Relaxed structures: amorphous SiO2/HfO2 with an oxide layer of 50% Sc and 50% Tl

Each slab has the added oxide between SiO2 below and HfO2 above. Learned potentials melted, quenched and relaxed it. DFT then relaxed only its middle, for up to 12 steps.

A slab (Hf24O104Sc4Si24Tl4), relaxed in r2SCAN:
160
Lattice="10.5 0 0 0 10.5 0 0 0 29" pbc="T T F"
O 5.563 3.87 5.344
O 8.309 4.967 5.358
O 2.836 3.386 5.578
O 0.028 6.51 5.617
O 0.514 9.245 5.733
O 0.252 3.848 5.841
O 1.137 1.319 6.036
Si 7.028 4.199 6.046
Si 9.777 5.136 6.08
O 6.629 0.207 6.238
Si 4.324 3.213 6.22
O 9.182 0.542 6.257
O 4.456 1.588 6.349
O 7.637 2.713 6.254
Si 1.472 2.885 6.314
Si 0.607 7.782 6.447
O 4.326 9.26 6.397
Si 0.201 0.11 6.568
Si 5.103 0.162 6.79
Si 7.81 1.194 6.754
O 2.194 7.564 6.766
O 6.644 5.121 7.341
Si 3.623 8.075 7.336
O 4.559 6.758 7.55
O 4.365 4.037 7.642
O 9.522 5.233 7.667
O 10.154 7.907 7.771
O 1.792 2.909 7.906
Si 5.218 5.362 8.109
O 0.399 10.289 8.19
O 5.194 0.178 8.398
O 7.838 1.337 8.355
O 3.38 8.829 8.762
Si 10.381 8.952 9.003
Si 9.639 4.89 9.249
Si 1.806 3.284 9.491
O 8.692 3.559 9.513
O 0.74 4.562 9.531
Si 4.345 9.868 9.527
Si 7.635 2.336 9.668
O 5.167 5.654 9.691
O 6.074 2.815 9.799
Tl 8.092 8.203 9.949
O 3.378 3.338 10.032
O 9.023 6.097 10.117
O 0.741 8.593 10.248
O 3.351 0.208 10.391
O 5.484 8.984 10.356
O 1.143 2.228 10.534
Si 4.778 2.914 10.853
O 8.003 1.614 11.095
Si 4.52 5.688 11.203
O 2.931 5.79 11.413
O 5.066 4.276 11.793
O 4.774 1.743 11.912
Si 0.705 8.425 11.914
Si 5.534 8.517 11.949
O 5.23 6.918 11.972
Si 1.061 2.537 12.148
O 7.186 8.528 12.14
O 0.682 6.83 12.163
O 9.654 8.901 12.162
Sc 3.301 0.263 12.322
O 0.981 4.162 12.316
Tl 7.867 5.297 12.357
Si 1.715 5.619 12.534
Si 8.596 1.607 12.614
O 10.189 1.784 12.594
O 1.78 9.358 12.569
O 4.73 9.447 12.911
O 2.213 1.859 13.028
Si 8.379 9.122 13.129
O 8.182 0.208 13.321
O 8.098 2.772 13.628
O 2.152 5.777 14.037
Tl 4.759 2.834 14.387
O 8.433 8.304 14.467
O 9.03 4.867 14.843
Si 8.519 3.347 15.155
Tl 0.876 0.636 15.276
O 6.599 6.288 15.303
Hf 8.514 6.646 15.591
O 9.729 2.628 15.988
O 7.127 3.176 15.955
Sc 1.837 6.18 15.964
O 10.465 7.302 16.088
O 3.393 7.434 16.113
O 3.377 4.587 16.182
Sc 4.873 6.04 16.18
O 1.7 2.176 17.585
O 1.299 4.795 17.618
O 8.3 7.083 17.553
O 4.982 2.184 17.678
O 1.536 9.785 17.65
O 8.617 4.35 17.814
O 5.262 4.726 17.806
O 5.273 7.287 17.779
O 8.61 9.627 17.776
O 5.16 9.771 17.807
Hf 10.44 3.325 17.858
Hf 3.352 3.408 17.895
Hf 6.72 3.354 17.934
O 1.673 7.312 17.913
Hf 10.414 8.357 17.881
Hf 3.446 8.373 18.015
Hf 6.847 8.474 18.245
O 7.082 1.671 19.01
O 10.177 1.704 19.04
Hf 1.633 0.624 19.175
Hf 5.05 0.696 19.204
Hf 8.663 0.41 19.345
Hf 8.561 5.769 19.324
Hf 1.596 5.898 19.359
Sc 5.195 5.96 19.432
O 10.223 6.99 19.371
O 3.32 1.746 19.458
O 3.426 7.012 19.522
O 3.199 4.455 19.628
O 10.383 4.436 19.75
O 6.97 7.077 19.685
O 10.401 9.714 19.734
O 3.316 9.755 19.665
O 6.904 4.436 19.769
O 6.859 9.764 19.798
O 1.599 0.363 21.405
O 5.104 0.36 21.404
O 8.603 0.364 21.405
O 1.608 5.613 21.418
O 5.107 5.612 21.418
O 8.61 5.618 21.424
O 1.603 3.086 21.609
O 5.106 3.086 21.607
O 8.606 3.09 21.613
O 1.608 8.333 21.602
O 5.106 8.331 21.602
O 8.607 8.336 21.61
Hf 3.356 4.201 21.898
Hf 6.856 4.204 21.903
Hf 10.356 4.204 21.906
Hf 3.357 9.45 21.884
Hf 6.855 9.449 21.888
Hf 10.358 9.452 21.886
Hf 1.603 1.611 22.993
Hf 5.104 1.611 22.991
Hf 8.603 1.611 22.994
Hf 1.609 6.867 23
Hf 5.107 6.865 23.001
Hf 8.609 6.868 23.006
O 3.354 0.318 23.356
O 6.853 0.317 23.361
O 10.351 0.317 23.361
O 3.354 2.759 23.422
O 6.853 2.759 23.425
O 10.354 2.758 23.427
O 3.359 5.57 23.373
O 6.857 5.57 23.378
O 10.364 5.571 23.381
O 3.357 8.015 23.421
O 6.855 8.013 23.422
O 10.361 8.014 23.42

A slab (Hf24O104Sc4Si24Tl4), relaxed in r2SCAN:
160
Lattice="10.5 0 0 0 10.5 0 0 0 29" pbc="T T F"
O 8.124 0.929 5.398
O 7.974 6.078 5.542
O 9.106 3.44 5.599
O 7.489 8.835 5.615
O 5.513 0.102 5.712
O 0.269 1.223 5.67
Si 9.298 1.867 6.036
Si 7.098 10.354 6.06
O 2.879 0.58 6.21
O 4.642 2.486 6.303
Si 8.251 4.642 6.321
O 5.643 7.14 6.335
Si 7.268 7.373 6.296
O 6.774 4.021 6.521
O 1.047 9.253 6.475
Si 1.318 0.357 6.591
Si 4.408 0.924 6.595
O 4.247 4.987 6.558
O 2.831 7.26 6.654
Si 5.257 3.793 6.989
Si 4.265 6.544 6.978
Si 1.547 7.996 7.381
O 7.22 0.104 7.672
O 9.171 1.807 7.657
O 9.016 5.047 7.71
O 0.276 7.023 7.664
O 8.074 7.434 7.729
O 1.049 0.831 8.128
O 4.71 0.629 8.185
Si 9.333 6.546 8.284
O 5.75 8.758 8.488
O 5.366 3.629 8.602
O 4.401 6.579 8.6
Si 6.03 10.327 8.726
Si 10.263 1.562 8.809
O 2.059 8.61 8.789
O 2.837 3.448 9.162
O 0.214 3.018 9.266
Si 5.11 7.702 9.502
Tl 7.795 3.279 9.74
Si 4.285 3.571 9.84
O 9.401 6.768 9.874
O 9.512 0.809 9.975
Si 1.505 3.458 10.131
O 6.273 0.169 10.267
O 1.298 5.027 10.312
O 6.317 7.158 10.405
Si 2.456 8.486 10.399
O 4.076 8.509 10.438
O 4.591 4.871 10.778
O 8.89 8.995 10.834
O 4.49 2.333 10.875
O 2.081 7.149 11.222
O 1.893 9.683 11.327
Si 9.216 10.485 11.309
Si 9.47 7.503 11.421
O 1.632 2.647 11.479
Si 1.336 5.799 11.718
O 7.062 4.437 11.789
Si 6.431 0.036 11.886
O 10.236 6.032 12.005
Si 6.554 7.457 11.977
O 7.93 0.661 12.073
Si 5.551 4.871 12.106
O 8.091 7.06 12.276
O 10.341 0.255 12.431
O 6.267 8.998 12.372
Si 4.424 2.196 12.51
O 0.027 8.258 12.486
O 5.559 6.396 12.729
Si 0.975 9.56 12.716
O 5.451 0.957 12.752
Sc 8.739 4.914 12.837
O 1.89 4.991 12.979
O 9.78 3.262 13.085
O 4.95 3.69 13.068
O 3.196 1.993 13.489
Hf 1.347 2.975 13.538
O 1.651 9.613 14.137
Sc 9.043 1.619 14.179
O 0.438 1.495 14.606
O 8.103 5.317 14.551
O 7.693 0.28 14.82
Tl 3.85 7.419 14.9
O 2.079 3.539 15.393
Sc 4.117 3.642 15.378
O 5.295 5.182 15.405
O 5.778 2.494 15.579
Tl 0.803 6.195 15.649
Tl 8.662 8.458 15.575
Hf 7.023 4.253 15.742
O 8.548 2.769 15.756
Sc 1.288 0.28 15.967
O 5.098 9.306 15.982
Hf 6.165 0.505 16.087
O 0.318 9.353 16.926
O 2.877 1.026 16.979
O 0.359 1.743 17.347
O 7.371 9.75 17.261
O 3.794 4.024 17.384
O 7.905 4.619 17.435
O 0.466 4.336 17.488
Hf 2.037 2.927 17.604
Hf 9.305 2.997 17.623
O 7.008 7.077 17.798
Hf 5.658 8.416 17.776
O 5.467 0.799 18.059
O 4.234 7.077 18.089
O 1.398 7.04 18.183
O 8.069 1.871 18.581
Hf 0.446 8.72 18.739
Hf 3.607 0.54 18.928
Hf 4.102 5.324 18.91
Hf 7.532 0.105 19.081
Hf 0.49 5.564 19.105
Hf 7.766 5.78 19.078
O 9.486 6.966 19.102
O 2.654 2.107 19.311
O 2.24 9.565 19.39
O 9.299 4.317 19.509
O 2.278 4.609 19.498
O 5.904 4.755 19.481
O 9.243 9.64 19.506
O 5.857 9.307 19.561
O 0.549 0.343 21.174
O 4.049 0.35 21.171
O 7.549 0.35 21.173
O 0.553 5.593 21.178
O 4.05 5.601 21.175
O 7.549 5.602 21.178
O 0.551 3.067 21.368
O 4.05 3.075 21.371
O 7.553 3.076 21.366
O 0.55 8.317 21.359
O 4.051 8.323 21.373
O 7.549 8.324 21.371
Hf 2.3 4.188 21.661
Hf 5.801 4.192 21.656
Hf 9.303 4.19 21.66
Hf 2.299 9.437 21.652
Hf 5.799 9.44 21.658
Hf 9.301 9.439 21.654
Hf 0.549 1.599 22.759
Hf 4.049 1.602 22.757
Hf 7.55 1.606 22.755
Hf 0.55 6.854 22.757
Hf 4.049 6.852 22.762
Hf 7.549 6.855 22.762
O 2.298 0.307 23.124
O 5.797 0.312 23.128
O 9.299 0.309 23.126
O 2.303 5.56 23.132
O 5.798 5.561 23.13
O 9.3 5.561 23.131
O 2.298 2.749 23.189
O 5.802 2.752 23.181
O 9.3 2.751 23.186
O 2.295 8.002 23.183
O 5.8 8.003 23.19
O 9.303 8.004 23.182

A slab (Hf24O104Sc4Si24Tl4), relaxed in r2SCAN:
160
Lattice="10.5 0 0 0 10.5 0 0 0 29" pbc="T T F"
O 7.371 4.934 5.344
O 4.651 5.591 5.316
O 6.246 7.569 5.53
O 1.428 1.684 5.591
O 9.384 2.866 5.585
O 2.756 3.813 5.552
Si 6.162 5.963 5.833
O 9.777 0.232 5.855
O 4.251 1.66 6.018
Si 3.29 5.213 6.134
O 2.093 6.323 6.147
Si 10.389 1.69 6.159
Si 2.782 2.344 6.24
O 6.855 2.518 6.195
Si 8.045 3.649 6.172
O 6.211 10.37 6.156
O 8.3 8.687 6.304
O 0.492 8.458 6.494
Si 6.706 8.83 6.476
Si 5.757 1.38 6.631
Si 9.676 9.382 6.739
Si 1.117 7.121 7.185
O 6.214 5.723 7.438
O 8.59 4.231 7.612
O 3.717 4.89 7.665
O 10.267 6.33 7.671
O 10.495 1.789 7.791
O 2.528 2.356 7.858
O 6.161 8.542 7.973
O 5.701 1.542 8.244
O 9.468 9.701 8.31
Si 9.78 4.975 8.437
O 0.676 4.146 8.476
Si 5.046 5.304 8.47
O 2.06 7.514 8.456
Si 1.121 2.605 8.632
O 3.91 9.144 8.903
Si 5.18 8.218 9.202
O 5.54 4.027 9.28
O 4.78 6.635 9.344
O 1.599 10.06 9.385
Si 2.472 8.709 9.47
Si 5.633 2.443 9.587
O 9.219 5.413 9.877
Si 9.356 9.451 9.87
O 1.246 2.06 10.16
O 7.81 9.567 10.248
O 9.918 7.97 10.288
O 6.954 2.236 10.51
Si 1.077 0.496 10.619
O 4.376 2.079 10.554
O 10.011 0.162 10.703
O 5.584 8.591 10.723
Si 9.219 6.628 10.967
O 2.55 8.204 11.019
Tl 2.296 5.337 11.258
O 7.696 7.145 11.306
Si 7.067 8.646 11.323
O 1.745 10.484 11.991
Si 7.216 2.4 12.097
Si 4.223 2.679 12.073
O 4.279 4.242 12.228
O 9.926 6.12 12.293
Si 2.168 8.952 12.479
O 8.191 1.219 12.586
O 7.493 3.846 12.641
O 5.654 1.937 12.845
O 2.996 2.011 12.821
O 7.106 9.312 12.781
O 0.919 8.206 13.113
Tl 5.081 6.915 13.207
O 3.398 9.052 13.498
Si 7.928 10.466 13.599
Hf 10.095 7.029 14.136
O 9.232 9.848 14.245
Sc 7.44 4.68 14.467
Hf 2.447 1.474 14.625
Si 5.696 1.573 14.565
O 6.976 0.629 14.747
O 8.231 6.568 14.659
O 0.443 1.63 14.921
O 4.376 0.787 15.015
O 0.638 5.62 15.108
O 5.83 3.011 15.245
O 8.869 3.597 15.271
O 5.829 5.596 15.303
O 5.714 8.332 15.261
O 2.55 3.293 15.372
Hf 0.307 3.628 15.523
Hf 3.954 9.009 15.595
O 2.029 10.247 15.713
Sc 4.364 4.422 15.798
O 0.111 8.15 15.769
Hf 0.021 10.152 15.794
O 3.157 7.209 15.946
Sc 6.946 7.133 16.358
Sc 1.412 6.96 16.695
O 8.001 8.661 17.143
Tl 7.841 2.859 17.392
O 0.325 3.548 17.398
O 7.951 5.487 17.455
O 4.364 9.622 17.492
O 10.088 0.048 17.672
O 4.475 4.396 17.678
O 1.419 8.506 18.177
O 5.671 7.088 18.343
O 1.34 5.84 18.445
O 1.822 1.884 18.923
Hf 8.547 9.161 18.878
Hf 1.276 3.813 19.124
Hf 4.802 8.747 19.131
Hf 1.288 10.495 19.072
Tl 4.571 1.855 19.188
Hf 4.779 5.504 19.273
Hf 8.427 5.567 19.317
O 9.289 7.349 19.326
O 3.467 7.142 19.665
Hf 1.519 7.327 19.736
O 6.656 9.437 19.75
O 3.089 4.365 19.931
O 9.98 4.362 19.888
O 6.582 4.747 19.875
O 2.998 9.699 19.912
O 10.25 9.691 19.996
O 1.336 0.578 21.544
O 4.831 0.576 21.538
O 8.34 0.579 21.537
O 1.337 5.826 21.541
O 4.834 5.827 21.541
O 8.337 5.83 21.538
O 1.335 3.304 21.734
O 4.832 3.305 21.73
O 8.334 3.307 21.731
O 1.337 8.553 21.732
O 4.833 8.555 21.736
O 8.336 8.559 21.733
Hf 3.083 4.425 22.026
Hf 6.583 4.424 22.024
Hf 10.084 4.424 22.024
Hf 3.084 9.673 22.03
Hf 6.584 9.672 22.023
Hf 10.088 9.675 22.025
Hf 1.334 1.84 23.126
Hf 4.832 1.839 23.119
Hf 8.334 1.838 23.119
Hf 1.335 7.089 23.124
Hf 4.834 7.088 23.125
Hf 8.335 7.091 23.121
O 6.585 0.549 23.489
O 10.085 0.549 23.496
O 3.085 0.55 23.498
O 6.581 2.988 23.546
O 10.082 2.99 23.55
O 3.084 5.799 23.496
O 6.586 5.8 23.493
O 10.085 5.801 23.492
O 6.585 8.24 23.549
O 3.084 2.991 23.552
O 3.083 8.24 23.556
O 10.085 8.242 23.55

A slab (Hf24O104Sc4Si24Tl4), relaxed in r2SCAN:
160
Lattice="10.5 0 0 0 10.5 0 0 0 29" pbc="T T F"
O 0.847 8.879 5.155
O 0.932 1.259 5.371
O 0.265 6.257 5.482
O 2.784 7.264 5.497
Si 1.23 7.497 5.925
Si 0.783 10.255 6.006
O 1.045 3.868 6.076
O 8.918 4.305 6.144
O 5.348 8.243 6.107
O 4.71 5.647 6.235
Si 10.377 4.962 6.389
Si 4.135 7.156 6.354
Si 1.398 2.364 6.5
O 9.794 10.191 6.602
O 8.168 1.87 6.726
O 2.973 2.084 6.801
O 4.761 0.127 6.891
O 6.418 3.913 6.922
O 2.071 10.156 7.024
Si 7.937 3.423 7.099
O 7.31 9.97 7.107
Si 5.804 9.42 7.175
Si 8.584 0.428 7.349
Si 3.33 0.616 7.431
Si 5.347 4.935 7.551
O 1.03 7.616 7.554
O 0.608 2.029 7.881
O 3.703 7.353 7.913
O 10.328 5.417 7.951
O 4.253 4.157 8.46
O 5.888 6.121 8.573
O 8.192 3.64 8.672
Si 0.256 6.779 8.72
O 5.713 8.797 8.679
O 9.165 0.664 8.871
O 3.46 0.611 9.038
Si 4.938 7.411 8.969
Si 10.488 1.484 9.268
O 9.502 7.725 9.29
Si 4.023 3.709 10.02
O 1.172 6.278 9.953
O 1.063 0.582 10.086
O 10.113 2.707 10.236
Si 8.854 3.738 10.167
O 2.78 2.68 10.341
Si 2.66 1.046 10.363
O 5.363 2.911 10.455
O 4.581 7.47 10.517
O 9.506 5.128 10.704
Si 8.976 8.027 10.823
O 3.676 5.053 10.856
O 7.803 3.236 11.281
Si 0.301 5.95 11.325
O 8.572 9.545 11.29
O 7.771 7.088 11.359
O 2.983 0.151 11.627
Si 3.813 6.523 11.558
O 6.638 0.885 11.664
Si 6.381 2.511 11.664
O 10.313 7.527 11.661
Sc 1.606 9.176 11.857
O 2.463 7.312 12.025
Si 7.387 10.119 12.344
O 0.889 5.201 12.596
O 6.462 8.806 12.697
Si 7.344 7.425 12.915
O 5.832 3.093 13.036
O 4.406 6.247 13.018
O 0.784 9.613 13.408
Tl 10.231 2.925 13.518
O 6.886 6.081 13.687
O 7.996 0.09 13.759
Sc 2.394 5.93 13.821
O 8.584 7.804 13.93
Sc 5.331 4.689 14.066
O 3.43 4.447 14.537
O 8.097 2.212 15.06
Sc 0.089 8.894 15.073
Tl 3.691 9.273 15.146
O 1.654 7.14 15.19
Si 8.029 0.587 15.32
O 8.732 4.649 15.532
Hf 8.021 6.563 15.496
Tl 3.094 2.391 15.571
O 9.469 0.068 15.878
O 6.216 4.139 15.905
Si 7.719 3.478 15.988
O 6.349 7.344 16.111
O 9.719 7.309 16.213
O 1.454 9.857 16.223
O 6.784 0.271 16.295
O 1.431 4.412 16.605
Hf 0.883 6.322 16.911
O 7.664 3.005 17.541
Hf 0.386 0.269 17.576
O 4.572 9.138 17.561
O 9.928 2.079 17.826
O 4.95 2.185 17.944
O 4.585 5.535 17.857
Hf 5.634 7.415 17.958
Hf 5.815 0.137 18.118
O 10.046 5.283 18.062
O 10 9.148 18.12
O 1.947 1.642 18.295
Hf 0.735 3.542 18.273
Hf 5.998 4.058 18.263
O 7.169 5.908 18.258
O 2.023 6.721 18.48
O 6.912 8.781 18.67
O 7.396 0.605 19.276
Tl 2.525 9.179 19.332
Hf 8.574 2.187 19.443
Hf 3.538 2.178 19.452
O 2.242 3.92 19.505
Hf 8.693 5.513 19.506
Hf 3.38 5.662 19.482
Hf 8.674 9.255 19.526
O 7.352 3.841 19.804
O 4.573 0.472 19.867
O 4.695 3.907 19.924
O 4.618 7.237 19.901
O 9.867 0.473 19.971
O 9.947 3.766 19.977
O 9.391 7.356 19.998
O 3.409 2.131 21.615
O 8.656 2.13 21.612
O 3.404 5.623 21.617
O 8.653 5.623 21.619
O 3.407 9.122 21.619
O 8.655 9.12 21.617
O 0.681 2.126 21.812
O 5.933 2.125 21.807
O 0.679 5.625 21.821
O 5.93 5.624 21.814
O 0.681 9.123 21.815
O 5.931 9.123 21.812
Hf 4.819 0.375 22.101
Hf 10.069 0.375 22.099
Hf 4.816 3.874 22.1
Hf 10.066 3.874 22.104
Hf 4.816 7.372 22.101
Hf 10.066 7.374 22.107
Hf 2.154 2.125 23.199
Hf 7.403 2.125 23.196
Hf 2.152 5.623 23.204
Hf 7.401 5.623 23.202
Hf 2.152 9.123 23.203
Hf 7.401 9.123 23.2
O 1.006 0.375 23.625
O 3.447 0.376 23.571
O 6.256 0.376 23.625
O 8.695 0.377 23.566
O 1.004 3.873 23.631
O 3.444 3.874 23.574
O 6.254 3.873 23.625
O 8.695 3.873 23.576
O 1.004 7.376 23.635
O 3.444 7.373 23.572
O 6.253 7.375 23.628
O 8.693 7.374 23.577
